Relaxed structures from a DFT study of these cases:
- W on In's site with added H near the interface of amorphous Al2O3 on bixbyite In2O3(001)
- W on In's site near the interface of amorphous Al2O3 on bixbyite In2O3(001)

They can include metastable forms and reference structures, such as a clean host or a free molecule. Learned potentials proposed many of the starting structures, and made any amorphous part.

A periodic cell (Al44In47O138W, net moment 1 μB), relaxed in r2SCAN:
230
Lattice="10.1571 0 0 0 10.1571 0 0 0 26.5713" pbc="T T T"
O 6.499 4.036 0.11
O 1.958 4.521 0.242
O 3.892 9.475 0.333
In 2.68 7.771 0.925
In 7.875 2.697 1.116
In 0.085 4.964 1.059
In 7.602 7.762 1.138
In 0.209 9.839 1.058
In 5.296 0.574 1.248
In 2.704 2.795 1.211
In 5.348 5.44 1.24
O 9.311 1.244 2.116
O 1.202 6.439 2.115
O 4.199 4.04 2.205
O 6.315 9.105 2.16
O 4.006 6.801 2.313
O 1.72 9.169 2.392
O 3.665 1.346 2.53
O 8.746 4.139 2.473
O 6.789 6.344 2.517
O 9.069 8.666 2.469
O 6.511 1.745 2.634
O 1.376 3.635 2.664
In 7.826 0.126 3.341
In 2.657 5.253 3.29
In 0.489 7.753 3.623
In 4.904 2.697 3.74
In 9.982 2.682 3.669
In 5.502 7.756 3.659
In 2.66 0.158 3.958
In 7.792 5.228 4.041
O 4.003 8.752 4.746
O 1.341 1.688 4.815
O 6.426 3.701 4.81
O 9.119 6.8 4.782
O 8.746 1.263 4.932
O 3.644 4.158 4.897
O 1.738 6.351 4.871
O 6.78 9.206 4.921
O 6.323 6.468 5.249
O 1.254 9.082 5.206
O 4.087 1.377 5.28
O 9.199 4.009 5.269
In 0.167 0.444 6.184
In 2.649 2.726 6.203
In 7.736 2.701 6.19
In 5.204 4.919 6.224
In 0.168 5.577 6.201
In 2.701 7.768 6.197
In 7.79 7.779 6.171
In 5.21 10.018 6.173
O 6.392 1.315 7.221
O 1.225 4.028 7.228
O 4.134 6.472 7.223
O 9.118 9.174 7.218
O 6.794 4.102 7.543
O 8.726 6.383 7.535
O 3.724 9.226 7.545
O 1.624 1.268 7.578
O 1.358 6.82 7.636
O 3.994 3.671 7.661
O 8.946 1.54 7.876
O 6.567 8.957 7.874
W 7.75 0.175 8.446
In 2.677 5.248 8.446
In 9.971 7.761 8.746
In 0.507 2.709 8.806
In 5.534 2.73 8.765
In 4.844 7.801 8.8
In 2.669 0.171 9.091
In 7.763 5.247 9.067
O 6.864 1.217 9.816
O 6.41 6.821 9.822
O 8.65 9.294 9.821
O 4.043 1.721 9.946
O 9.109 3.672 9.856
O 1.283 8.78 9.904
O 1.714 4.137 10.008
O 3.621 6.381 9.988
O 6.369 4.04 10.298
O 9.176 6.467 10.324
O 4.043 9.148 10.335
O 1.273 1.375 10.367
In 7.792 2.737 11.293
In 0.136 4.9 11.311
In 5.237 5.594 11.287
In 2.65 7.809 11.32
In 7.702 7.769 11.287
In 0.149 10.028 11.334
In 5.116 0.505 11.385
In 2.685 2.696 11.367
O 4.148 4.028 12.19
O 6.277 9.128 12.214
O 9.167 1.381 12.371
O 1.217 6.438 12.358
O 6.402 1.8 12.577
O 8.752 4.13 12.645
O 6.786 6.355 12.611
O 9.086 8.775 12.58
O 4.018 6.874 12.697
O 1.673 9.2 12.684
O 1.355 3.658 12.769
O 3.612 1.301 12.87
In 7.661 0.132 13.422
In 2.725 5.276 13.4
In 0.382 7.754 13.805
In 4.924 2.745 13.866
In 9.995 2.739 13.936
In 5.498 7.734 13.95
In 7.867 5.317 14.162
In 2.556 0.062 14.313
O 3.817 4.253 14.826
O 8.905 7.003 14.869
O 6.977 8.958 14.874
O 4.155 9.035 15.018
O 1.06 1.418 15.098
O 6.712 3.564 15.085
O 8.679 1.123 15.197
O 5.809 1.227 15.181
O 9.333 4.175 15.346
O 6.102 6.141 15.264
O 2.137 6.294 15.255
O 1.094 8.909 15.454
Al 7.251 1.995 15.787
Al 7.994 8.086 15.959
Al 4.782 0.137 16.093
Al 10.132 0.181 16.106
O 3.35 1.17 16.272
Al 6.027 4.733 16.265
Al 3.055 4.933 16.295
O 1.597 3.874 16.423
Al 1.917 2.095 16.738
Al 0.052 4.779 16.733
Al 1.675 7.31 16.673
O 9.128 9.072 16.936
O 4.632 4.088 17.128
O 0.111 6.512 17.201
O 7.467 4.87 17.392
O 7.061 7.6 17.36
O 0.629 1.082 17.542
O 7.301 2.057 17.551
O 2.857 6.126 17.645
O 5.588 9.893 17.58
O 1.463 8.51 18.026
O 9.764 3.938 18.326
Al 8.001 3.465 18.417
Al 7.59 6.315 18.402
Al 9.865 8.134 18.368
O 2.451 2.778 18.473
Al 4.172 3.196 18.567
Al 5.856 8.293 18.58
Al 6.516 0.808 18.717
O 4.144 8.005 18.981
Al 0.758 0.703 19.28
O 5.013 1.806 19.376
Al 1.096 3.587 19.363
Al 3.377 6.229 19.399
O 6.202 6.586 19.393
O 8.899 6.95 19.45
Al 2.598 8.717 19.358
O 6.819 9.402 19.603
O 9.743 9.531 19.616
O 6.927 3.905 19.717
O 4.286 4.564 19.661
O 2.459 0.27 19.765
O 7.721 1.445 20.029
O 0.305 2.189 20.174
O 1.881 4.867 20.275
O 2.107 7.318 20.294
Al 5.945 5.311 20.596
Al 8.236 9.832 20.662
Al 3.94 1.012 20.773
Al 6.496 2.564 20.914
O 4.296 6.269 21.211
Al 8.57 6.783 21.255
Al 3.693 4.242 21.424
O 3.108 2.477 21.51
Al 9.273 2.269 21.567
Al 1.663 6.167 21.639
O 5.547 1.221 21.729
O 7.312 5.675 21.73
O 5.452 3.943 21.788
O 7.902 8.37 21.797
O 3.745 9.498 21.767
O 9.17 0.539 22.015
O 10.054 6.116 21.999
O 7.767 2.951 22.099
Al 3.996 7.724 22.194
O 0.159 3.393 22.503
O 2.513 4.679 22.711
Al 1.837 2.856 22.815
O 1.495 0.972 22.932
O 2.402 7.359 22.853
Al 6.942 4.235 23.082
Al 2.938 10.155 23.196
Al 6.95 8.294 23.342
Al 0.009 0.078 23.395
Al 9.956 4.956 23.4
Al 5.74 1.187 23.475
O 5.226 7.745 23.485
O 0.113 8.573 23.942
O 6.91 10.023 23.977
O 4.115 0.924 24.111
O 6.175 2.731 24.159
O 8.434 4.667 24.167
O 6.128 5.396 24.159
O 7.957 7.372 24.43
Al 1.757 7.71 24.532
O 1.672 3.143 24.594
O 0.857 5.875 24.55
O 2.502 9.356 24.651
O 9.499 1.058 24.773
Al 4.838 6.365 24.881
Al 2.339 4.872 25.127
O 4.122 4.59 25.305
Al 7.491 5.792 25.262
Al 7.934 0.358 25.372
O 3.141 6.814 25.426
Al 9.454 7.772 25.387
Al 0.479 2.251 25.567
Al 5.282 3.276 25.571
Al 3.244 0.477 25.742
O 6.028 6.745 26.277
O 0.883 8.073 26.309
O 8.617 9.151 26.301
O 4.236 2.011 26.422
O 1.604 1.171 26.518
O 6.954 1.174 26.52
O 8.795 6.342 26.537
O 9.597 3.216 26.555

A periodic cell (Al44In47O138W, charge +2, net moment 1 μB), relaxed in r2SCAN:
230
Lattice="10.1571 0 0 0 10.1571 0 0 0 26.5713" pbc="T T T"
O 1.581 1.076 -0.002
O 9.594 3.156 0.019
O 6.553 3.984 0.16
O 1.964 4.543 0.208
O 3.877 9.412 0.343
In 2.656 7.711 0.892
In 0.084 4.946 0.993
In 7.578 7.712 1.133
In 0.203 9.79 1.067
In 7.881 2.656 1.15
In 2.703 2.793 1.158
In 5.28 5.381 1.151
In 5.273 0.528 1.257
O 1.175 6.394 2.124
O 9.307 1.197 2.152
O 4.186 4.005 2.223
O 6.303 9.066 2.177
O 3.977 6.759 2.299
O 1.707 9.117 2.418
O 3.65 1.316 2.537
O 8.769 4.115 2.493
O 6.739 6.287 2.506
O 9.047 8.62 2.491
O 6.499 1.695 2.67
O 1.392 3.583 2.657
In 7.817 0.086 3.338
In 2.639 5.213 3.267
In 0.484 7.717 3.616
In 5.479 7.702 3.627
In 4.886 2.667 3.728
In 9.986 2.66 3.655
In 2.648 0.13 3.945
In 7.777 5.202 4.013
O 4.006 8.716 4.748
O 1.333 1.667 4.83
O 6.411 3.678 4.811
O 9.112 6.769 4.789
O 8.738 1.24 4.94
O 3.633 4.136 4.908
O 1.736 6.32 4.875
O 6.776 9.173 4.929
O 1.252 9.059 5.221
O 4.076 1.347 5.29
O 9.188 3.987 5.282
O 6.316 6.444 5.253
In 0.163 0.432 6.179
In 2.647 2.707 6.198
In 7.726 2.68 6.171
In 5.198 4.894 6.213
In 0.161 5.554 6.192
In 2.695 7.742 6.188
In 7.785 7.754 6.157
In 5.206 9.986 6.158
O 6.389 1.295 7.204
O 1.225 4.013 7.227
O 4.131 6.452 7.22
O 9.11 9.157 7.203
O 6.797 4.083 7.539
O 8.716 6.375 7.534
O 3.714 9.204 7.54
O 1.626 1.256 7.582
O 1.348 6.798 7.631
O 3.994 3.658 7.662
O 8.96 1.521 7.863
O 6.551 8.944 7.861
W 7.746 0.162 8.421
In 2.677 5.236 8.44
In 9.966 7.752 8.74
In 0.509 2.697 8.805
In 5.54 2.722 8.761
In 4.836 7.792 8.799
In 2.67 0.163 9.09
In 7.757 5.241 9.065
O 6.876 1.216 9.779
O 9.111 3.668 9.844
O 6.407 6.821 9.813
O 8.645 9.285 9.79
O 4.044 1.716 9.933
O 1.28 8.776 9.885
O 1.709 4.132 9.994
O 3.616 6.38 9.976
O 6.368 4.044 10.287
O 9.174 6.455 10.31
O 4.04 9.148 10.323
O 1.278 1.369 10.359
In 7.797 2.747 11.291
In 0.137 4.899 11.316
In 5.241 5.603 11.296
In 2.652 7.812 11.319
In 7.708 7.765 11.295
In 0.158 10.024 11.338
In 5.104 0.505 11.392
In 2.684 2.7 11.365
O 4.138 4.041 12.174
O 6.29 9.14 12.182
O 9.168 1.387 12.343
O 1.222 6.445 12.338
O 6.395 1.813 12.538
O 8.755 4.138 12.643
O 6.793 6.353 12.605
O 9.101 8.77 12.562
O 4.023 6.882 12.684
O 1.689 9.211 12.663
O 1.353 3.667 12.755
O 3.61 1.32 12.851
In 7.663 0.147 13.41
In 2.719 5.287 13.412
In 0.407 7.756 13.82
In 4.933 2.772 13.854
In 9.993 2.757 13.952
In 5.49 7.737 13.963
In 7.88 5.326 14.184
In 2.539 0.096 14.316
O 3.854 4.295 14.823
O 6.986 8.959 14.835
O 8.922 7.013 14.865
O 4.16 9.081 14.991
O 5.823 1.256 15.128
O 1.062 1.462 15.103
O 6.721 3.583 15.061
O 8.68 1.145 15.163
O 2.125 6.329 15.235
O 6.108 6.147 15.261
O 9.359 4.197 15.364
O 1.091 8.962 15.421
Al 7.26 2.017 15.779
Al 8.001 8.105 15.937
Al 4.779 0.199 16.057
Al 10.138 0.209 16.109
O 3.347 1.217 16.267
Al 6.026 4.73 16.265
Al 3.098 4.964 16.306
O 1.632 3.922 16.439
Al 1.722 7.327 16.689
Al 1.916 2.14 16.777
Al 0.073 4.793 16.774
O 9.122 9.092 16.912
O 4.638 4.088 17.151
O 0.166 6.529 17.231
O 7.047 7.626 17.328
O 7.482 4.877 17.372
O 0.615 1.119 17.549
O 7.325 2.1 17.534
O 5.656 9.982 17.5
O 3.025 6.234 17.596
O 1.44 8.571 17.978
Al 9.84 8.143 18.341
Al 8.023 3.489 18.439
O 9.794 3.975 18.384
Al 7.477 6.314 18.384
O 2.424 2.828 18.521
Al 5.875 8.421 18.471
Al 4.152 3.232 18.612
Al 6.525 0.869 18.703
O 4.184 8.217 18.92
O 5.96 6.51 19.226
Al 0.728 0.723 19.295
Al 3.787 6.419 19.308
Al 2.581 8.767 19.291
O 4.997 1.818 19.372
O 8.781 6.974 19.419
Al 1.101 3.596 19.492
O 6.83 9.428 19.559
O 9.731 9.526 19.619
O 6.899 3.933 19.7
O 4.205 4.591 19.715
O 2.426 0.288 19.774
O 7.701 1.471 20.006
O 2.189 7.26 20.104
O 0.275 2.187 20.219
O 1.826 4.727 20.647
Al 5.903 5.298 20.606
Al 8.216 9.877 20.656
Al 3.939 1.01 20.777
Al 6.506 2.578 20.918
O 4.386 6.367 21.189
Al 8.504 6.835 21.233
Al 1.554 6.326 21.443
O 3.096 2.43 21.536
Al 3.63 4.22 21.51
O 5.563 1.218 21.73
Al 9.332 2.298 21.664
O 7.26 5.728 21.691
O 5.447 3.937 21.787
O 7.855 8.415 21.791
O 3.737 9.491 21.769
O 10.002 6.179 21.948
O 9.148 0.555 22.035
O 7.798 2.998 22.082
Al 4.008 7.734 22.218
O 0.235 3.402 22.6
O 2.363 7.304 22.744
Al 1.916 2.804 22.946
O 1.471 0.939 22.961
Al 6.914 4.233 23.08
O 2.831 4.458 23.102
Al 2.925 10.144 23.191
Al 6.929 8.312 23.348
Al 10.143 0.048 23.402
Al 9.952 4.992 23.366
Al 5.716 1.182 23.479
O 5.212 7.757 23.528
O 0.113 8.539 23.937
O 6.883 10.023 24.001
O 4.091 0.912 24.122
O 8.424 4.696 24.128
O 6.17 2.722 24.169
O 6.104 5.387 24.163
O 7.948 7.385 24.424
O 0.882 5.847 24.503
Al 1.749 7.634 24.468
O 2.519 9.279 24.621
O 1.711 3.001 24.722
O 9.476 1.006 24.798
Al 4.858 6.385 24.899
Al 2.43 4.784 25.035
Al 7.496 5.801 25.234
Al 7.907 0.328 25.395
O 3.146 6.772 25.351
Al 9.45 7.765 25.388
Al 0.459 2.167 25.61
Al 5.335 3.218 25.634
O 4.225 4.604 25.599
Al 3.225 0.409 25.741
O 6.06 6.752 26.287
O 0.876 8.042 26.316
O 8.606 9.123 26.33
O 4.239 1.948 26.443
O 8.799 6.32 26.521
O 6.936 1.144 26.554

A periodic cell (Al44In47O138W, charge +1, net moment 2 μB), relaxed in r2SCAN:
230
Lattice="10.1571 0 0 0 10.1571 0 0 0 26.5713" pbc="T T T"
O 9.589 3.159 0.006
O 6.558 3.994 0.141
O 1.96 4.531 0.195
O 3.88 9.41 0.332
In 2.654 7.713 0.897
In 0.088 4.938 1.005
In 7.879 2.658 1.148
In 7.585 7.712 1.137
In 0.202 9.792 1.069
In 2.706 2.793 1.162
In 5.292 5.385 1.162
In 5.273 0.526 1.257
O 9.306 1.2 2.14
O 1.181 6.398 2.115
O 4.191 4.003 2.213
O 6.306 9.066 2.168
O 3.983 6.758 2.291
O 1.711 9.118 2.405
O 3.65 1.317 2.527
O 8.766 4.116 2.484
O 6.746 6.288 2.501
O 9.054 8.622 2.479
O 1.385 3.593 2.644
O 6.499 1.698 2.655
In 7.818 0.088 3.341
In 2.644 5.216 3.272
In 0.485 7.717 3.619
In 5.482 7.706 3.633
In 4.89 2.667 3.731
In 9.987 2.661 3.659
In 2.65 0.131 3.946
In 7.78 5.202 4.018
O 4.004 8.719 4.74
O 1.336 1.667 4.82
O 6.415 3.677 4.807
O 9.111 6.771 4.783
O 8.741 1.24 4.934
O 3.635 4.136 4.9
O 1.736 6.322 4.87
O 6.775 9.176 4.923
O 6.317 6.444 5.245
O 1.252 9.06 5.211
O 4.077 1.349 5.281
O 9.193 3.988 5.274
In 0.163 0.428 6.178
In 2.647 2.706 6.199
In 7.73 2.682 6.177
In 5.2 4.896 6.214
In 0.162 5.555 6.195
In 2.697 7.745 6.188
In 7.786 7.755 6.161
In 5.208 9.992 6.16
O 6.388 1.298 7.21
O 1.227 4.014 7.227
O 4.133 6.454 7.22
O 9.112 9.157 7.21
O 6.796 4.088 7.54
O 8.722 6.373 7.535
O 3.719 9.209 7.539
O 1.622 1.255 7.578
O 1.353 6.802 7.631
O 3.994 3.657 7.66
O 8.95 1.528 7.869
O 6.561 8.942 7.867
W 7.746 0.163 8.435
In 2.679 5.237 8.442
In 9.969 7.753 8.74
In 0.506 2.699 8.803
In 5.541 2.723 8.761
In 4.84 7.792 8.796
In 2.671 0.165 9.087
In 7.76 5.242 9.065
O 6.87 1.218 9.8
O 6.409 6.82 9.819
O 8.65 9.283 9.81
O 4.044 1.72 9.938
O 9.113 3.671 9.852
O 1.283 8.776 9.891
O 1.712 4.133 10.001
O 3.619 6.378 9.982
O 6.369 4.042 10.294
O 9.177 6.46 10.317
O 4.044 9.149 10.326
O 1.278 1.371 10.362
In 7.801 2.744 11.29
In 0.141 4.903 11.314
In 5.243 5.603 11.293
In 2.653 7.812 11.317
In 7.708 7.769 11.291
In 0.153 10.025 11.331
In 5.115 0.508 11.383
In 2.685 2.7 11.364
O 4.142 4.041 12.184
O 6.285 9.137 12.197
O 1.223 6.446 12.35
O 9.175 1.389 12.358
O 6.402 1.812 12.553
O 6.794 6.357 12.612
O 9.097 8.773 12.575
O 8.76 4.138 12.65
O 4.023 6.884 12.692
O 1.685 9.211 12.67
O 1.362 3.669 12.769
O 3.613 1.321 12.861
In 7.668 0.147 13.409
In 2.726 5.289 13.412
In 4.936 2.774 13.848
In 0.401 7.761 13.814
In 9.997 2.757 13.948
In 5.494 7.745 13.955
In 7.884 5.329 14.18
In 2.542 0.095 14.31
O 3.874 4.31 14.833
O 6.982 8.969 14.847
O 8.925 7.013 14.88
O 4.157 9.081 15.005
O 5.818 1.266 15.144
O 1.066 1.458 15.112
O 6.727 3.587 15.064
O 8.683 1.142 15.178
O 2.128 6.322 15.247
O 6.117 6.161 15.269
O 9.362 4.194 15.372
O 1.095 8.953 15.432
Al 7.262 2.019 15.78
Al 7.996 8.106 15.938
Al 4.776 0.203 16.062
Al 10.137 0.207 16.11
O 3.348 1.218 16.289
Al 6.017 4.734 16.253
Al 3.098 4.973 16.307
O 1.638 3.923 16.448
Al 1.722 7.34 16.682
Al 1.913 2.137 16.776
Al 0.08 4.798 16.772
O 9.121 9.089 16.918
O 4.64 4.092 17.159
O 0.172 6.531 17.24
O 7.044 7.633 17.335
O 7.474 4.881 17.372
O 7.328 2.1 17.538
O 5.653 9.985 17.507
O 0.611 1.117 17.554
O 3.029 6.242 17.601
O 1.439 8.573 17.985
Al 9.84 8.137 18.34
Al 8.02 3.497 18.43
O 9.791 3.979 18.383
Al 7.469 6.316 18.382
O 2.42 2.822 18.527
Al 5.87 8.426 18.472
Al 4.148 3.228 18.609
Al 6.527 0.87 18.703
O 4.183 8.221 18.931
O 5.952 6.506 19.226
Al 0.726 0.717 19.294
Al 3.789 6.418 19.308
Al 2.578 8.764 19.298
O 4.998 1.819 19.375
O 8.776 6.971 19.418
Al 1.095 3.593 19.488
O 6.827 9.427 19.562
O 9.729 9.52 19.623
O 6.899 3.929 19.699
O 4.202 4.587 19.715
O 2.423 0.286 19.778
O 7.7 1.465 20.013
O 2.188 7.256 20.109
O 0.27 2.183 20.216
O 1.82 4.724 20.639
Al 5.901 5.293 20.604
Al 8.214 9.871 20.658
Al 3.938 1.007 20.776
Al 6.502 2.574 20.916
O 4.384 6.362 21.19
Al 8.502 6.83 21.232
Al 1.554 6.319 21.449
O 3.094 2.428 21.532
Al 3.627 4.216 21.503
O 5.56 1.214 21.73
Al 9.324 2.292 21.657
O 7.259 5.723 21.685
O 5.444 3.933 21.783
O 7.852 8.41 21.79
O 3.735 9.488 21.766
O 9.999 6.174 21.945
O 9.145 0.551 22.035
O 7.792 2.993 22.08
Al 4.005 7.73 22.219
O 0.228 3.399 22.59
O 2.36 7.305 22.745
O 1.469 0.935 22.948
Al 1.908 2.802 22.935
Al 6.911 4.228 23.081
O 2.819 4.462 23.086
Al 2.922 10.142 23.187
Al 6.927 8.308 23.35
Al 10.143 0.046 23.401
Al 9.947 4.986 23.365
Al 5.715 1.179 23.479
O 5.21 7.757 23.525
O 0.107 8.537 23.928
O 6.884 10.021 23.996
O 4.089 0.909 24.115
O 8.419 4.69 24.125
O 6.165 2.721 24.162
O 6.103 5.389 24.152
O 7.947 7.377 24.418
O 0.88 5.841 24.494
Al 1.745 7.633 24.474
O 2.514 9.281 24.616
O 1.707 2.998 24.707
O 9.476 1.009 24.79
Al 4.854 6.373 24.9
Al 2.426 4.782 25.03
Al 7.49 5.793 25.239
O 3.143 6.767 25.342
Al 7.909 0.329 25.392
Al 9.446 7.761 25.385
Al 0.46 2.169 25.608
Al 5.333 3.216 25.632
O 4.221 4.598 25.575
Al 3.224 0.411 25.74
O 6.057 6.746 26.279
O 0.879 8.034 26.299
O 8.605 9.123 26.32
O 4.238 1.948 26.434
O 6.93 1.152 26.538
O 8.799 6.319 26.516
O 1.582 1.076 26.559

A periodic cell (Al44In47O138W, charge +3), relaxed in r2SCAN:
230
Lattice="10.1571 0 0 0 10.1571 0 0 0 26.5713" pbc="T T T"
O 1.585 1.079 -0.001
O 9.603 3.156 0.021
O 6.56 3.987 0.157
O 1.972 4.561 0.213
O 3.879 9.417 0.344
In 2.66 7.714 0.873
In 0.082 4.96 0.967
In 7.885 2.661 1.141
In 2.705 2.798 1.142
In 5.272 5.382 1.128
In 7.572 7.72 1.121
In 0.204 9.793 1.055
In 5.278 0.533 1.25
O 1.168 6.394 2.121
O 9.311 1.198 2.157
O 4.188 4.011 2.219
O 6.302 9.072 2.185
O 3.972 6.763 2.292
O 1.704 9.119 2.418
O 3.657 1.319 2.537
O 8.777 4.119 2.488
O 6.732 6.291 2.499
O 9.042 8.623 2.492
O 6.505 1.701 2.675
O 1.407 3.575 2.659
In 2.636 5.216 3.244
In 7.818 0.09 3.327
In 9.992 2.663 3.636
In 0.483 7.72 3.599
In 5.468 7.7 3.606
In 4.887 2.674 3.712
In 2.646 0.133 3.926
In 7.777 5.207 3.99
O 4.007 8.723 4.743
O 1.335 1.667 4.825
O 6.407 3.686 4.81
O 9.115 6.771 4.788
O 3.63 4.145 4.904
O 1.74 6.322 4.868
O 6.783 9.186 4.947
O 8.736 1.239 4.952
O 6.313 6.45 5.248
O 1.248 9.056 5.228
O 4.084 1.362 5.297
O 9.189 3.991 5.277
In 7.723 2.693 6.147
In 7.786 7.748 6.135
In 5.195 9.989 6.139
In 0.173 0.434 6.163
In 2.643 2.717 6.179
In 5.191 4.902 6.194
In 0.169 5.555 6.169
In 2.7 7.741 6.171
O 6.41 1.273 7.239
O 1.224 4.019 7.224
O 4.133 6.456 7.221
O 9.092 9.186 7.242
O 6.795 4.07 7.541
O 8.714 6.393 7.534
O 3.727 9.207 7.543
O 1.613 1.265 7.584
O 1.352 6.802 7.623
O 3.989 3.662 7.656
O 8.938 1.506 7.853
O 6.577 8.971 7.865
W 7.748 0.17 8.446
In 2.678 5.242 8.43
In 9.975 7.732 8.729
In 0.521 2.712 8.808
In 5.529 2.749 8.758
In 4.823 7.792 8.804
In 2.667 0.169 9.08
In 7.753 5.247 9.06
O 6.949 1.175 9.778
O 9.111 3.67 9.839
O 6.403 6.83 9.812
O 8.577 9.357 9.796
O 4.09 1.707 9.925
O 1.227 8.797 9.877
O 1.713 4.142 9.989
O 3.606 6.385 9.973
O 6.371 4.036 10.28
O 9.164 6.477 10.3
O 4.009 9.149 10.324
O 1.304 1.38 10.359
In 7.803 2.778 11.327
In 0.141 4.909 11.317
In 5.23 5.608 11.3
In 7.699 7.747 11.334
In 2.634 7.809 11.322
In 5.056 0.484 11.447
In 2.695 2.717 11.365
In 0.188 10.055 11.383
O 4.143 4.044 12.172
O 6.286 9.138 12.177
O 9.168 1.405 12.346
O 1.213 6.456 12.332
O 6.384 1.812 12.52
O 9.106 8.778 12.548
O 8.76 4.165 12.645
O 6.779 6.336 12.61
O 1.35 3.679 12.744
O 4.017 6.884 12.681
O 1.705 9.217 12.662
O 3.594 1.332 12.853
In 7.657 0.152 13.417
In 2.71 5.296 13.419
In 0.412 7.755 13.841
In 4.931 2.778 13.868
In 10.001 2.775 13.967
In 5.471 7.727 13.991
In 7.873 5.329 14.205
In 2.529 0.107 14.341
O 3.83 4.286 14.817
O 6.982 8.95 14.828
O 8.913 7.022 14.859
O 4.156 9.088 14.987
O 5.827 1.248 15.113
O 1.059 1.486 15.108
O 6.715 3.583 15.062
O 8.676 1.15 15.156
O 2.115 6.352 15.227
O 6.091 6.134 15.265
O 9.352 4.205 15.367
O 1.067 9.001 15.401
Al 7.256 2.016 15.781
Al 8.002 8.115 15.943
Al 4.781 0.201 16.058
Al 10.129 0.222 16.114
O 3.346 1.223 16.254
Al 6.036 4.727 16.287
Al 3.101 4.949 16.314
O 1.624 3.928 16.437
Al 1.727 7.297 16.719
Al 1.915 2.147 16.785
Al 0.062 4.789 16.788
O 9.117 9.102 16.917
O 4.635 4.08 17.146
O 0.158 6.525 17.23
O 7.048 7.619 17.324
O 7.493 4.873 17.378
O 7.319 2.103 17.531
O 5.662 9.98 17.494
O 0.616 1.124 17.552
O 3.022 6.22 17.597
O 1.442 8.568 17.968
Al 9.838 8.155 18.346
O 9.795 3.971 18.392
Al 7.486 6.314 18.389
O 2.425 2.836 18.518
Al 8.026 3.476 18.456
Al 5.878 8.418 18.473
Al 4.155 3.233 18.62
Al 6.521 0.87 18.703
O 4.183 8.214 18.907
O 5.966 6.515 19.226
Al 0.73 0.731 19.302
Al 3.787 6.421 19.315
Al 2.584 8.772 19.285
O 4.994 1.816 19.367
O 8.787 6.982 19.42
Al 1.106 3.601 19.502
O 6.831 9.433 19.558
O 9.735 9.533 19.619
O 6.894 3.94 19.701
O 4.208 4.596 19.716
O 2.428 0.292 19.768
O 7.703 1.483 19.994
O 2.19 7.264 20.096
O 0.281 2.193 20.228
Al 5.906 5.305 20.609
O 1.833 4.733 20.653
Al 8.217 9.885 20.655
Al 3.943 1.014 20.777
Al 6.513 2.584 20.92
O 4.39 6.374 21.187
Al 8.507 6.842 21.235
Al 1.554 6.335 21.439
O 3.1 2.435 21.538
Al 3.635 4.223 21.516
O 5.57 1.223 21.727
Al 9.343 2.306 21.675
O 7.263 5.735 21.694
O 5.452 3.943 21.789
O 7.858 8.423 21.789
O 3.739 9.498 21.767
O 10.005 6.185 21.948
O 9.149 0.562 22.035
O 7.806 3.006 22.079
Al 4.012 7.741 22.214
O 0.245 3.409 22.611
O 2.367 7.308 22.739
O 1.473 0.945 22.966
Al 1.925 2.808 22.954
Al 6.919 4.24 23.078
O 2.844 4.461 23.113
Al 2.927 10.149 23.189
Al 6.932 8.319 23.344
Al 10.145 0.051 23.399
Al 9.956 5 23.367
Al 5.718 1.186 23.476
O 5.215 7.762 23.526
O 0.118 8.543 23.935
O 6.883 10.028 24
O 4.093 0.918 24.12
O 8.428 4.702 24.129
O 6.177 2.724 24.168
O 6.104 5.388 24.165
O 7.95 7.391 24.422
O 0.884 5.855 24.507
Al 1.751 7.638 24.457
O 2.524 9.281 24.619
O 1.722 3.007 24.733
O 9.478 1.008 24.798
Al 4.864 6.402 24.89
Al 2.438 4.793 25.035
Al 7.499 5.806 25.228
O 3.149 6.777 25.347
Al 7.909 0.331 25.391
Al 9.453 7.769 25.382
Al 0.463 2.167 25.604
Al 5.341 3.225 25.628
O 4.232 4.613 25.614
Al 3.23 0.411 25.736
O 6.062 6.765 26.285
O 0.875 8.049 26.32
O 8.607 9.126 26.329
O 4.246 1.952 26.442
O 8.799 6.326 26.519
O 6.943 1.142 26.56
